Relaxed surfaces of S2LuAlTe (P-3m1)

Miller indices refer to the conventional cell with roughly a = 4.0 Å, c = 18.6 Å. A slab's termination, or an adsorbate's site, needn't be the most stable one. Unless it was free, the lattice is the bulk crystal's, which may come from another functional.

A (0001) slab (2 Al, 2 Lu, 4 S and 2 Te atoms), relaxed in r2SCAN+rVV10:
10
Lattice="3.9785 0 0 -1.9893 3.4455 0 0 0 30.9732" pbc="T T F"
S 0 2.297 7.411
Lu 0 0 8.587
S 1.989 1.149 10.217
Al 1.989 1.149 12.382
Te 0 2.297 13.663
Te 1.989 1.149 17.31
Al 0 2.297 18.591
S 0 2.297 20.756
Lu 0 0 22.387
S 1.989 1.149 23.562

A (0001) slab (4 Al, 4 Lu, 8 S and 4 Te atoms), relaxed in r2SCAN+rVV10 with the first 10 atoms held:
20
Lattice="3.9785 0 0 -1.9893 3.4455 0 0 0 49.1973" pbc="T T F"
S 0 2.297 16.732
Lu 0 0 17.898
S 1.989 1.149 19.512
Al 1.989 1.149 21.662
Te 0 2.297 22.916
Te 1.989 1.149 26.282
Al 0 2.297 27.536
S 0 2.297 29.686
Lu 0 0 31.3
S 1.989 1.149 32.465
Te 1.989 1.149 7.36
Al 0 2.297 8.638
S 0 2.297 10.803
Lu 0 0 12.433
S 1.989 1.149 13.608
S 0 2.297 35.589
Lu 0 0 36.764
S 1.989 1.149 38.394
Al 1.989 1.149 40.559
Te 0 2.297 41.838

A (0001) slab (4 Al, 4 Lu, 8 S and 4 Te atoms), relaxed in r2SCAN+rVV10 with the first 10 atoms held:
20
Lattice="3.9785 0 0 -1.9893 3.4455 0 0 0 49.6347" pbc="T T F"
Te 1.989 1.149 17.169
Al 0 2.297 18.423
S 0 2.297 20.574
Lu 0 0 22.188
S 1.989 1.149 23.353
S 0 2.297 26.282
Lu 0 0 27.447
S 1.989 1.149 29.061
Al 1.989 1.149 31.211
Te 0 2.297 32.465
S 0 2.297 7.273
Lu 0 0 8.449
S 1.989 1.149 10.079
Al 1.989 1.149 12.245
Te 0 2.297 13.525
Te 1.989 1.149 36.11
Al 0 2.297 37.39
S 0 2.297 39.555
Lu 0 0 41.186
S 1.989 1.149 42.362
